Relaxed point defects in Cd3Ga2Ge3O12 (Ia-3d)

Each is one defect in a periodic cell, named by the atoms that it adds and removes. Nearby atoms may have rearranged, and its site needn't be the most stable one. Unless it was free, the lattice is the bulk crystal's, which may come from another functional.

One O vacancy (Cd12Ga8Ge12O47, charge +2), loosely relaxed in r2SCAN:
79
Lattice="6.1077 6.1077 -6.1077 6.1077 6.1077 6.1077 6.1077 -6.1077 -6.1077" pbc="T T T"
O 11.76 0.65 -10.396
Ge 10.624 0.008 -9.213
Ga 15.24 3.044 -9.132
O 13.41 2.396 -8.767
O 9.553 1.261 -8.486
Ge 12.227 3.037 -7.609
O 8.456 4.053 -7.521
O 7.988 -0.382 -6.725
O 6.705 -4.274 -6.476
O 12.852 4.277 -6.5
O 11.663 1.808 -6.406
Ge 9.19 -1.528 -6.099
Cd 9.162 1.497 -6.093
Cd 15.241 4.565 -6.08
Ge 9.195 4.693 -5.996
O 6.78 1.866 -5.761
O 10.444 -0.388 -5.463
O 7.911 5.786 -5.461
O 14.046 6.518 -5.455
O 9.719 3.369 -4.98
O 8.553 -2.636 -4.873
O 14.544 2.526 -4.79
Cd 6.119 -3.031 -4.589
Ge 6.119 3.067 -4.608
Cd 12.234 3.189 -4.571
O 6.515 -0.631 -4.306
O 11.82 5.484 -4.265
O 8.769 1.188 -3.691
O 15.604 4.883 -3.696
O 9.56 7.335 -3.651
O 4.873 2.439 -3.497
O 7.333 3.665 -3.465
O 13.45 8.608 -3.398
Cd 4.645 0.056 -3.161
Ge 7.627 -0.022 -3.056
Cd 10.634 -0.036 -3.066
Ga 9.154 3.015 -3.07
Cd 7.618 6.111 -3.103
Ga 3.043 3.013 -3.024
Ge 10.687 6.107 -3.045
Cd 13.725 6.111 -3.042
O 11.038 2.382 -2.757
O 4.879 -2.445 -2.611
O 13.459 3.644 -2.628
O 9.55 4.861 -2.494
O 8.736 -1.242 -2.415
O 2.733 1.079 -2.284
O 5.675 5.433 -1.941
O 6.499 0.624 -1.847
O 11.831 6.738 -1.843
Cd 6.116 3.016 -1.544
Ge 12.211 3.009 -1.542
Cd 12.08 9.097 -1.524
O 8.53 2.657 -1.242
O 3.709 3.457 -1.219
O 9.712 8.768 -1.159
O 10.339 0.373 -0.657
O 7.906 6.472 -0.596
O 4.321 -0.339 -0.522
O 11.587 4.272 -0.454
Ga 6.057 6.043 -0.22
Cd 9.189 4.576 -0.07
Ga 6.136 0.036 0.009
Ga 12.146 0.036 0.008
Ge 9.146 1.516 -0.029
Ga 12.236 6.098 -0.03
Ge 9.122 7.603 0.048
Cd 3.102 1.584 0.062
O 5.541 1.887 0.41
O 6.723 4.363 0.444
O 11.604 10.392 0.357
O 10.403 6.504 0.585
O 9.821 2.641 1.163
Ge 6.123 3.109 1.554
O 8.814 4.872 2.291
O 4.871 3.679 2.686
Ga 9.219 3.03 2.94
Ge 8.029 5.623 3.671
O 6.363 5.643 4.158

One Ga vacancy (Cd12Ga7Ge12O48, charge -3), relaxed in r2SCAN:
79
Lattice="6.1077 6.1077 -6.1077 6.1077 6.1077 6.1077 6.1077 -6.1077 -6.1077" pbc="T T T"
O 11.786 0.72 -10.223
Ge 10.684 0.025 -9.098
O 13.464 2.431 -8.76
O 9.488 1.212 -8.486
Ge 12.235 3.058 -7.665
O 8.607 3.453 -7.324
O 7.931 -0.452 -6.735
O 11.59 1.822 -6.562
O 6.828 -4.112 -6.541
O 12.835 4.262 -6.502
Ge 9.166 -1.555 -6.09
Ga 6.109 0.001 -6.108
Cd 9.153 1.51 -6.104
Ge 9.228 4.575 -6.084
Cd 15.445 4.642 -6.063
O 6.806 1.776 -5.683
O 10.37 -0.393 -5.49
O 8.102 5.677 -5.391
O 13.992 6.532 -5.413
O 8.54 -2.651 -4.861
O 14.675 2.709 -4.91
O 9.84 3.38 -4.898
Cd 6.064 -3.226 -4.642
Ge 6.086 2.99 -4.575
Cd 12.221 3.045 -4.6
O 6.504 -0.618 -4.262
O 12.641 0.697 -4.333
O 11.764 5.484 -4.286
O 8.817 1.199 -3.65
O 9.564 7.355 -3.678
O 15.67 4.894 -3.61
O 7.325 3.612 -3.453
O 4.899 2.378 -3.379
O 13.414 8.567 -3.401
Cd 7.575 6.064 -3.228
Ga 3.055 -3.053 -3.055
Ge 7.666 -0.017 -3.058
Ga 3.055 3.055 -3.054
Ga 9.163 3.054 -3.054
Ge 10.661 6.127 -3.051
Cd 13.724 6.113 -3.065
Cd 4.602 -0.003 -3.044
Cd 10.751 0.046 -2.88
O 4.912 -2.457 -2.708
O 11.001 2.498 -2.656
O 13.427 3.732 -2.73
O 2.657 1.216 -2.498
O 9.51 4.91 -2.459
O 8.762 -1.245 -2.431
O 6.563 0.626 -1.822
O 5.685 5.412 -1.776
O 11.823 6.729 -1.846
Cd 6.105 3.065 -1.509
Ge 12.241 3.121 -1.535
Cd 12.261 9.336 -1.467
O 8.486 2.73 -1.211
O 3.651 3.401 -1.198
O 9.787 8.762 -1.246
O 4.333 -0.423 -0.696
O 10.226 0.433 -0.718
O 7.955 6.503 -0.62
O 11.521 4.335 -0.426
Ga 6.109 0.001 0
Cd 2.881 1.468 -0.045
Ge 9.098 1.534 -0.025
Cd 9.173 4.601 -0.005
Ga 6.109 6.109 0
Ge 9.16 7.665 -0.019
O 5.492 1.848 0.393
O 11.499 10.223 0.431
O 6.736 4.288 0.453
O 10.394 6.562 0.626
O 9.72 2.657 1.214
Ge 6.091 3.053 1.556
O 8.839 4.898 2.376
O 4.862 3.679 2.652
Ge 7.643 6.085 2.987
Ga 3.055 3.055 3.054
O 6.542 5.391 4.114

One Ga vacancy (Cd12Ga7Ge12O48, charge -2, atomic moments summing to 0.9 μB), loosely relaxed in r2SCAN:
79
Lattice="6.1077 6.1077 -6.1077 6.1077 6.1077 6.1077 6.1077 -6.1077 -6.1077" pbc="T T T"
O 11.799 0.711 -10.239
Ge 10.684 0.026 -9.103
O 13.463 2.429 -8.759
O 9.495 1.214 -8.493
Ge 12.237 3.054 -7.659
O 8.59 3.455 -7.325
O 7.931 -0.443 -6.733
O 11.59 1.823 -6.553
O 6.805 -4.142 -6.534
O 12.832 4.266 -6.501
Ge 9.161 -1.55 -6.086
Ga 6.109 0.001 -6.108
Cd 9.158 1.508 -6.105
Ge 9.218 4.566 -6.085
Cd 15.436 4.63 -6.066
O 6.793 1.794 -5.697
O 10.372 -0.394 -5.489
O 8.082 5.692 -5.405
O 14.018 6.515 -5.432
O 8.531 -2.653 -4.863
O 14.682 2.709 -4.914
O 9.834 3.386 -4.895
Cd 6.071 -3.211 -4.629
Ge 6.088 2.996 -4.57
Cd 12.221 3.047 -4.6
O 6.503 -0.616 -4.263
O 12.637 0.692 -4.322
O 11.778 5.486 -4.286
O 9.562 7.35 -3.689
O 8.81 1.199 -3.649
O 15.676 4.893 -3.622
O 7.327 3.627 -3.458
O 4.897 2.385 -3.386
O 13.416 8.563 -3.41
Cd 7.584 6.072 -3.198
Ga 3.055 -3.053 -3.055
Cd 4.598 -0.002 -3.051
Ge 7.659 -0.019 -3.053
Ga 3.055 3.055 -3.054
Ga 9.163 3.054 -3.054
Ge 10.667 6.129 -3.055
Cd 13.728 6.113 -3.058
Cd 10.743 0.038 -2.91
O 4.91 -2.453 -2.699
O 10.999 2.483 -2.651
O 13.43 3.725 -2.723
O 2.65 1.217 -2.487
O 9.517 4.91 -2.46
O 8.764 -1.24 -2.42
O 6.548 0.624 -1.822
O 5.689 5.418 -1.787
O 11.823 6.727 -1.845
Cd 6.105 3.063 -1.509
Ge 12.239 3.115 -1.539
Cd 12.256 9.321 -1.48
O 8.492 2.724 -1.213
O 3.644 3.401 -1.195
O 9.795 8.763 -1.245
O 4.308 -0.405 -0.677
O 10.244 0.418 -0.703
O 7.954 6.504 -0.62
O 11.533 4.316 -0.412
Ga 6.109 0.001 0
Cd 2.891 1.48 -0.043
Ge 9.109 1.544 -0.023
Cd 9.168 4.602 -0.003
Ga 6.109 6.109 0
Ge 9.165 7.66 -0.023
O 5.495 1.844 0.392
O 6.736 4.287 0.444
O 11.521 10.252 0.426
O 10.395 6.553 0.624
O 9.737 2.655 1.216
Ge 6.09 3.056 1.55
O 8.832 4.896 2.384
O 4.863 3.681 2.65
Ge 7.642 6.083 2.993
Ga 3.055 3.055 3.054
O 6.528 5.4 4.13

One Ge vacancy (Cd12Ga8Ge11O48, charge -4), loosely relaxed in r2SCAN:
79
Lattice="6.1077 6.1077 -6.1077 6.1077 6.1077 6.1077 6.1077 -6.1077 -6.1077" pbc="T T T"
O 11.809 0.589 -10.402
Ge 10.689 0 -9.162
Ga 9.16 -3.05 -9.134
O 13.374 2.4 -8.814
O 9.569 1.241 -8.572
Ge 12.2 3.03 -7.668
O 8.545 3.456 -7.358
O 8.005 -0.349 -6.762
O 12.937 4.257 -6.666
O 6.725 -4.304 -6.511
O 11.561 1.874 -6.474
Ge 9.178 -1.494 -6.131
Ga 12.217 0.028 -6.112
Cd 9.134 1.537 -6.124
Ge 9.174 4.565 -6.104
Cd 15.242 4.57 -6.093
Ga 12.223 6.042 -6.06
Ga 6.109 6.079 -6.104
O 10.402 -0.372 -5.478
O 6.83 1.849 -5.55
O 7.904 5.638 -5.52
O 14.113 6.456 -5.455
O 8.441 -2.496 -4.904
O 14.652 2.651 -4.859
O 9.71 3.393 -4.893
Cd 6.136 -3.07 -4.591
Cd 12.183 3.158 -4.573
Ge 6.092 3.076 -4.549
O 11.932 5.292 -4.422
O 6.485 -0.576 -4.282
O 12.609 0.648 -4.258
O 9.446 7.474 -3.869
O 8.785 1.227 -3.63
O 15.676 4.867 -3.644
O 13.473 8.571 -3.523
O 4.868 2.424 -3.426
O 7.266 3.708 -3.403
Cd 4.587 -0.001 -3.054
Ge 7.635 0 -3.054
Cd 10.683 -0.001 -3.054
Cd 7.967 6.107 -3.055
Cd 13.41 6.107 -3.055
Ga 9.154 3.101 -2.989
O 4.868 -2.425 -2.683
O 11.007 2.386 -2.63
O 13.474 3.643 -2.586
O 8.785 -1.228 -2.48
O 2.661 1.204 -2.408
O 9.446 4.739 -2.24
O 6.485 0.575 -1.827
O 5.701 5.516 -1.814
O 11.932 6.921 -1.687
Cd 6.136 3.07 -1.518
Ge 12.204 3.059 -1.513
Cd 12.183 9.056 -1.536
O 8.441 2.496 -1.205
O 3.708 3.419 -1.18
O 9.709 8.821 -1.217
O 4.263 -0.426 -0.668
O 10.402 0.372 -0.63
O 7.904 6.575 -0.59
O 11.668 4.269 -0.34
Cd 9.193 4.588 -0.105
Ge 9.178 1.494 0.022
Ga 12.223 6.173 -0.049
Ge 9.173 7.649 -0.006
Cd 3.085 1.518 0.104
O 5.56 1.838 0.338
O 6.725 4.304 0.403
O 11.561 10.34 0.365
O 10.371 6.532 0.667
O 9.817 2.688 1.179
Ge 6.096 3.048 1.511
O 8.768 4.902 2.407
O 4.899 3.72 2.628
Ga 3.047 3.004 2.987
Ga 9.16 3.049 3.025
Ge 7.635 6.107 3.053
O 6.501 5.46 4.257

One Ge vacancy (Cd12Ga8Ge11O48, charge -3, atomic moments summing to 0.9 μB), loosely relaxed in r2SCAN:
79
Lattice="6.1077 6.1077 -6.1077 6.1077 6.1077 6.1077 6.1077 -6.1077 -6.1077" pbc="T T T"
O 11.816 0.596 -10.396
Ge 10.689 -0.001 -9.162
Ga 9.161 -3.052 -9.144
O 13.385 2.407 -8.794
O 9.559 1.233 -8.565
Ge 12.201 3.034 -7.654
O 8.542 3.458 -7.35
O 7.995 -0.369 -6.757
O 12.911 4.264 -6.62
O 6.728 -4.296 -6.513
O 11.569 1.866 -6.47
Ge 9.179 -1.509 -6.129
Ga 12.217 0.019 -6.111
Cd 9.138 1.533 -6.126
Ge 9.173 4.573 -6.105
Cd 15.247 4.574 -6.091
Ga 6.109 6.087 -6.104
Ga 12.226 6.071 -6.067
O 6.806 1.843 -5.591
O 10.396 -0.38 -5.482
O 7.912 5.656 -5.514
O 14.102 6.475 -5.459
O 8.466 -2.54 -4.899
O 14.649 2.648 -4.867
O 9.735 3.406 -4.898
Cd 6.13 -3.075 -4.585
Ge 6.094 3.072 -4.562
Cd 12.192 3.143 -4.566
O 11.923 5.326 -4.394
O 6.494 -0.589 -4.283
O 12.606 0.643 -4.26
O 9.436 7.459 -3.861
O 15.666 4.874 -3.651
O 8.78 1.228 -3.641
O 13.465 8.564 -3.509
O 4.874 2.428 -3.434
O 7.277 3.701 -3.422
Cd 4.591 -0.001 -3.055
Ge 7.636 0.001 -3.055
Cd 10.682 0 -3.053
Cd 7.919 6.106 -3.054
Cd 13.457 6.107 -3.054
Ga 9.153 9.119 -3.093
Ga 9.154 3.097 -3.015
O 4.874 -2.429 -2.674
O 10.998 2.398 -2.638
O 13.466 3.649 -2.601
O 8.779 -1.228 -2.467
O 2.663 1.205 -2.414
O 9.443 4.759 -2.255
O 6.493 0.588 -1.827
O 5.707 5.51 -1.819
O 11.929 6.89 -1.717
Cd 6.132 3.075 -1.525
Ge 12.203 3.058 -1.519
Cd 12.193 9.07 -1.541
O 8.465 2.538 -1.21
O 3.701 3.416 -1.19
O 9.733 8.808 -1.212
O 4.275 -0.418 -0.654
O 10.396 0.379 -0.626
O 7.912 6.559 -0.595
O 11.648 4.263 -0.348
Cd 9.185 4.593 -0.085
Ge 9.179 1.508 0.02
Ga 12.227 6.147 -0.044
Ge 9.174 7.641 -0.005
Cd 3.076 1.513 0.077
O 5.539 1.846 0.346
O 6.728 4.296 0.405
O 11.569 10.347 0.361
O 10.383 6.524 0.652
O 9.809 2.691 1.188
Ge 6.095 3.049 1.518
O 8.771 4.901 2.411
O 4.89 3.708 2.637
Ga 9.16 3.05 3.034
Ge 7.634 6.107 3.053
O 6.499 5.463 4.259

One interstitial O atom (Cd12Ga8Ge12O49, charge -2), loosely relaxed in r2SCAN:
81
Lattice="6.1077 6.1077 -6.1077 6.1077 6.1077 6.1077 6.1077 -6.1077 -6.1077" pbc="T T T"
O 11.908 0.09 -10.444
Ga 9.183 -2.997 -9.171
Ge 10.692 0.173 -9.11
O 11.263 1.939 -9.059
Ga 9.338 2.983 -9.094
O 13.575 2.534 -8.68
O 9.221 1.062 -8.4
Ge 12.104 3.013 -7.736
O 8.534 3.447 -7.319
O 7.884 -0.497 -6.675
O 6.704 -4.284 -6.476
O 12.829 4.251 -6.537
O 11.586 1.87 -6.418
Ge 9.169 -1.541 -6.092
Ga 6.098 -0.032 -6.086
Ga 12.196 0.04 -6.113
Cd 9.135 1.511 -6.103
Ge 9.219 4.591 -6.15
Cd 15.271 4.576 -6.101
O 6.757 1.774 -5.663
O 7.967 5.691 -5.564
O 10.361 -0.397 -5.451
O 14.058 6.486 -5.521
O 8.572 -2.682 -4.869
O 14.672 2.667 -4.897
O 9.794 3.464 -4.895
Cd 6.179 -3.064 -4.568
Ge 6.114 3.073 -4.618
Cd 12.231 3.075 -4.616
O 6.518 -0.678 -4.258
O 12.622 0.641 -4.284
O 11.829 5.481 -4.265
O 8.768 1.225 -3.694
O 15.689 4.927 -3.658
O 9.572 7.329 -3.676
O 4.896 2.461 -3.469
O 7.324 3.672 -3.466
O 13.475 8.566 -3.467
Ge 7.648 -0.005 -3.058
Cd 10.71 0.021 -3.066
Cd 4.582 0.099 -3.062
Ga 9.151 3.064 -3.075
Cd 13.7 6.014 -3.086
Ge 10.678 6.097 -3.058
Cd 7.6 6.166 -3.046
Ga 9.218 9.185 -3.027
O 10.985 2.435 -2.665
O 13.418 3.641 -2.661
O 2.659 1.24 -2.458
O 8.832 -1.171 -2.434
O 9.53 4.895 -2.437
O 4.763 -1.976 -2.348
O 6.532 0.665 -1.856
O 5.649 5.497 -1.768
O 11.803 6.696 -1.818
Cd 12.298 9.075 -1.577
Ge 12.199 3.035 -1.518
Cd 6.095 3.117 -1.54
O 8.542 2.665 -1.238
O 3.669 3.426 -1.205
O 9.854 8.751 -1.218
O 10.387 0.395 -0.637
O 7.953 6.513 -0.632
O 4.273 -0.257 -0.489
O 11.556 4.247 -0.385
Ga 6.134 -0.024 -0.039
Cd 3.034 1.534 0.025
Ge 9.161 1.523 -0.023
Cd 9.131 4.578 0.035
Ge 9.173 7.646 -0.019
Ga 12.233 12.132 -0.047
O 11.61 10.248 0.219
O 5.558 1.858 0.373
O 6.737 4.313 0.384
O 10.38 6.505 0.632
O 9.753 2.66 1.195
Ge 6.161 3.07 1.515
O 8.751 4.871 2.391
O 4.919 3.679 2.641
Ge 7.659 6.1 3.018
O 6.504 5.504 4.227

One interstitial O atom (Cd12Ga8Ge12O49, charge -1, atomic moments summing to 0.9 μB), loosely relaxed in r2SCAN:
81
Lattice="6.1077 6.1077 -6.1077 6.1077 6.1077 6.1077 6.1077 -6.1077 -6.1077" pbc="T T T"
O 11.914 0.115 -10.414
Ga 9.174 -3.013 -9.166
Ge 10.67 0.108 -9.084
O 11.449 1.818 -9.147
Ga 9.162 3.037 -9.128
O 13.612 2.539 -8.679
O 9.3 1.151 -8.435
Ge 12.173 2.98 -7.711
O 8.472 3.469 -7.315
O 7.902 -0.458 -6.686
O 6.708 -4.272 -6.475
O 12.826 4.248 -6.55
O 11.59 1.847 -6.443
Ge 9.171 -1.53 -6.098
Ga 6.096 -0.016 -6.094
Ga 12.202 0.021 -6.1
Cd 9.129 1.526 -6.101
Ge 9.191 4.588 -6.144
Cd 15.273 4.582 -6.108
O 6.736 1.794 -5.679
O 10.364 -0.389 -5.455
O 7.977 5.724 -5.544
O 14.052 6.487 -5.512
O 8.577 -2.668 -4.871
O 14.669 2.676 -4.898
O 9.786 3.459 -4.904
Cd 6.217 -2.981 -4.601
Ge 6.11 3.069 -4.601
Cd 12.226 3.076 -4.617
O 12.618 0.648 -4.282
O 11.823 5.477 -4.282
O 6.505 -0.659 -4.249
O 8.754 1.235 -3.698
O 9.585 7.333 -3.677
O 15.664 4.93 -3.64
O 4.891 2.453 -3.46
O 7.327 3.679 -3.459
O 13.424 8.542 -3.464
Cd 10.701 0.041 -3.065
Ga 9.152 3.062 -3.069
Cd 13.707 6.048 -3.072
Ge 10.688 6.097 -3.063
Cd 4.576 0.038 -3.042
Ge 7.649 0.002 -3.05
Cd 7.635 6.139 -3.021
O 10.987 2.435 -2.671
O 13.418 3.655 -2.662
O 4.746 -2.198 -2.427
O 8.836 -1.161 -2.428
O 2.66 1.237 -2.449
O 9.545 4.89 -2.437
O 6.515 0.649 -1.853
O 5.654 5.473 -1.761
O 11.815 6.697 -1.827
Cd 12.247 9.103 -1.552
Ge 12.2 3.041 -1.525
Cd 6.1 3.092 -1.539
O 8.545 2.662 -1.225
O 3.667 3.434 -1.208
O 9.87 8.758 -1.205
O 4.277 -0.324 -0.586
O 10.394 0.409 -0.61
O 7.952 6.516 -0.628
O 11.563 4.259 -0.393
Ga 6.126 -0.03 -0.036
Cd 3.066 1.531 0.017
Ge 9.161 1.529 0.001
Cd 9.143 4.58 0.02
Ge 9.178 7.647 -0.011
O 11.607 10.301 0.281
O 5.52 1.844 0.371
O 6.743 4.296 0.392
O 10.376 6.496 0.637
O 9.749 2.663 1.232
Ge 6.124 3.063 1.507
O 8.744 4.887 2.41
O 4.916 3.701 2.644
Ge 7.644 6.121 3.031
Ga 3.132 3.085 3.076
O 6.493 5.509 4.235
Ga 6.136 6.057 6.053

One interstitial Cd atom (Cd13Ga8Ge12O48, charge +2), loosely relaxed in r2SCAN:
81
Lattice="6.1077 6.1077 -6.1077 6.1077 6.1077 6.1077 6.1077 -6.1077 -6.1077" pbc="T T T"
O 11.773 0.575 -10.424
Ge 10.665 0.004 -9.157
O 13.472 2.497 -8.729
O 9.556 1.228 -8.529
Ge 12.207 3.057 -7.611
O 8.517 3.439 -7.314
O 7.938 -0.394 -6.74
O 6.674 -4.308 -6.541
O 11.583 1.829 -6.504
O 12.859 4.263 -6.492
Ge 9.165 -1.503 -6.116
Ga 12.183 0.011 -6.064
Cd 9.158 1.528 -6.105
Ge 9.17 4.556 -6.108
Cd 15.25 4.583 -6.089
Ga 12.261 6.076 -6.099
O 6.744 1.84 -5.71
O 10.371 -0.383 -5.465
O 7.903 5.67 -5.545
O 14.055 6.506 -5.474
O 8.607 -2.625 -4.856
O 14.635 2.659 -4.894
O 9.797 3.449 -4.882
Cd 5.747 -2.7 -4.583
Ge 6.099 3.044 -4.587
Cd 12.221 3.051 -4.582
Cd 7.639 7.627 -4.575
O 6.506 -0.583 -4.285
O 12.614 0.638 -4.27
O 11.823 5.476 -4.28
O 8.764 1.215 -3.692
O 15.655 4.903 -3.7
O 9.599 7.363 -3.611
O 7.341 3.634 -3.451
O 13.429 8.527 -3.452
O 4.887 2.44 -3.438
Cd 4.582 0.04 -3.096
Cd 10.69 0.021 -3.076
Ga 9.198 3.006 -3.063
Ga 15.263 3.09 -3.102
Ge 10.717 6.1 -3.051
Cd 13.744 6.113 -3.058
Ge 7.641 0.011 -3.044
Ga 15.222 9.155 -3.02
O 11.012 2.408 -2.67
O 13.444 3.689 -2.66
Cd 7.641 5.74 -2.686
O 4.852 -2.417 -2.601
O 2.659 1.233 -2.477
O 8.778 -1.182 -2.395
O 9.622 4.85 -2.418
O 6.49 0.615 -1.833
O 5.657 5.477 -1.804
O 11.835 6.752 -1.846
Ge 12.218 3.062 -1.552
Cd 6.149 3.012 -1.528
Cd 12.237 9.142 -1.527
O 3.693 3.511 -1.259
O 8.545 2.672 -1.224
O 9.824 8.777 -1.184
O 10.346 0.389 -0.663
O 4.307 -0.452 -0.634
O 7.933 6.506 -0.579
O 11.582 4.309 -0.454
Cd 3.415 1.531 -0.364
Ga 12.121 -0.091 -0.096
Ge 9.15 1.523 -0.013
Cd 9.123 4.581 0.042
Ga 12.226 6.152 -0.033
Ge 9.175 7.642 0.011
O 5.528 1.825 0.395
O 6.724 4.278 0.38
O 11.556 10.348 0.387
O 10.386 6.491 0.615
O 9.737 2.661 1.229
Ge 6.119 3.067 1.531
O 8.778 4.886 2.438
O 4.925 3.717 2.667
Ge 7.63 6.099 3.041
Ga 3.149 3.149 3.148
O 6.495 5.45 4.237

One interstitial Ga atom (Cd12Ga9Ge12O48, charge +3), relaxed in r2SCAN:
81
Lattice="6.1077 6.1077 -6.1077 6.1077 6.1077 6.1077 6.1077 -6.1077 -6.1077" pbc="T T T"
O 11.974 0.614 -10.349
Ge 10.708 0.042 -9.147
Ga 9.104 3.071 -9.101
O 13.403 2.45 -8.921
O 9.576 1.247 -8.525
Ge 12.201 3.016 -7.654
O 8.493 3.495 -7.269
O 7.918 -0.413 -6.745
O 11.578 1.808 -6.523
O 12.885 4.217 -6.549
O 6.718 -4.239 -6.351
Ge 9.124 -1.545 -6.124
Ga 12.156 -0.015 -6.051
Cd 9.148 1.528 -6.093
Ge 9.178 4.6 -6.068
Cd 15.269 4.582 -6.106
Ga 12.274 6.048 -6.125
O 6.737 1.837 -5.733
O 7.976 5.868 -5.5
O 14.053 6.483 -5.482
O 10.325 -0.44 -5.44
O 8.559 -2.814 -4.923
O 14.644 2.681 -4.891
O 9.801 3.469 -4.863
Cd 5.721 -2.67 -4.582
Ge 6.117 3.037 -4.587
Cd 12.233 3.039 -4.582
O 6.519 -0.577 -4.309
O 12.591 0.63 -4.272
O 11.803 5.472 -4.3
O 8.788 1.218 -3.683
O 15.712 4.947 -3.723
O 9.402 7.293 -3.658
O 7.364 3.632 -3.465
O 4.898 2.443 -3.442
O 13.433 8.534 -3.429
Ge 7.642 0.018 -3.063
Cd 10.69 0.003 -3.057
Cd 4.583 0.053 -3.108
Ga 15.287 3.116 -3.113
Ge 10.672 6.093 -3.093
Cd 13.744 6.124 -3.07
Ga 9.224 2.996 -3.038
Cd 7.638 5.723 -2.668
O 4.839 -2.409 -2.596
O 11.055 2.386 -2.614
O 13.462 3.694 -2.642
O 2.646 1.255 -2.48
O 8.768 -1.209 -2.448
O 9.623 4.838 -2.41
O 11.777 6.776 -1.892
O 6.496 0.613 -1.843
O 5.652 5.466 -1.787
Cd 6.162 3.002 -1.528
Ge 12.256 3.07 -1.51
Cd 12.218 9.16 -1.528
O 3.7 3.514 -1.271
O 8.549 2.667 -1.213
O 9.77 8.766 -1.21
O 4.323 -0.457 -0.644
O 10.373 0.398 -0.607
O 7.909 6.519 -0.576
O 11.574 4.323 -0.459
Cd 3.441 1.529 -0.389
Ga 12.201 6.166 -0.061
Ge 9.144 1.522 0.007
Ge 9.155 7.641 0.017
Cd 9.11 4.581 0.052
O 5.533 1.801 0.408
O 6.722 4.267 0.387
O 11.611 10.373 0.396
O 10.374 6.496 0.613
O 9.736 2.647 1.253
Ga 1.529 1.528 1.527
Ge 6.126 3.047 1.532
O 8.774 4.897 2.441
O 4.899 3.661 2.657
Ge 7.63 6.117 3.035
Ga 3.123 3.123 3.122
O 6.505 5.502 4.263
Ga 6.041 6.042 6.039

One interstitial Ga atom (Cd12Ga9Ge12O48, charge +1), relaxed in r2SCAN:
81
Lattice="6.1077 6.1077 -6.1077 6.1077 6.1077 6.1077 6.1077 -6.1077 -6.1077" pbc="T T T"
O 11.904 0.628 -10.379
Ge 10.694 0.032 -9.157
Ga 9.111 3.063 -9.11
O 13.432 2.439 -8.844
O 9.563 1.241 -8.52
Ge 12.207 3.028 -7.637
O 8.497 3.47 -7.288
O 7.924 -0.398 -6.75
O 11.573 1.816 -6.51
O 12.881 4.237 -6.526
O 6.729 -4.27 -6.428
Ge 9.134 -1.528 -6.114
Ga 12.164 -0.007 -6.057
Cd 9.155 1.528 -6.101
Ge 9.17 4.584 -6.08
Cd 15.261 4.582 -6.1
Ga 12.266 6.057 -6.116
O 6.742 1.839 -5.723
O 7.946 5.796 -5.492
O 14.053 6.493 -5.476
O 10.344 -0.416 -5.441
O 8.544 -2.743 -4.894
O 14.637 2.672 -4.893
O 9.807 3.455 -4.87
Cd 5.769 -2.716 -4.582
Ge 6.113 3.044 -4.586
Cd 12.224 3.047 -4.582
Ga 7.638 7.632 -4.581
O 6.51 -0.579 -4.3
O 12.6 0.636 -4.271
O 11.817 5.466 -4.292
O 8.778 1.217 -3.688
O 15.689 4.929 -3.722
O 9.471 7.32 -3.667
O 7.356 3.634 -3.455
O 4.892 2.437 -3.446
O 13.432 8.529 -3.439
Cd 4.583 0.038 -3.093
Ge 7.64 0.014 -3.058
Cd 10.689 0.01 -3.064
Ga 15.279 3.108 -3.106
Ge 10.688 6.1 -3.081
Cd 13.745 6.117 -3.062
Ga 9.215 3.003 -3.046
O 13.456 3.699 -2.655
Cd 7.639 5.767 -2.706
O 4.842 -2.407 -2.596
O 11.036 2.388 -2.637
O 2.657 1.246 -2.482
O 8.769 -1.203 -2.422
O 9.625 4.839 -2.408
O 11.802 6.773 -1.874
O 6.499 0.62 -1.837
O 5.651 5.466 -1.79
Cd 6.148 3.016 -1.528
Ge 12.245 3.063 -1.526
Cd 12.226 9.151 -1.528
O 3.701 3.517 -1.267
O 8.542 2.663 -1.218
O 9.795 8.768 -1.203
O 4.321 -0.458 -0.644
O 10.367 0.396 -0.633
O 7.918 6.508 -0.574
O 11.573 4.321 -0.46
Cd 3.395 1.529 -0.348
Ga 12.209 6.159 -0.051
Ge 9.149 1.524 0.002
Cd 9.126 4.58 0.038
Ge 9.161 7.64 0.014
O 5.529 1.809 0.399
O 6.727 4.273 0.391
O 11.586 10.368 0.393
O 10.381 6.499 0.619
O 9.74 2.656 1.244
Ge 6.121 3.051 1.53
O 8.771 4.89 2.434
O 4.903 3.685 2.659
Ge 7.631 6.112 3.039
Ga 3.124 3.124 3.125
O 6.503 5.476 4.255
Ga 6.039 6.039 6.034
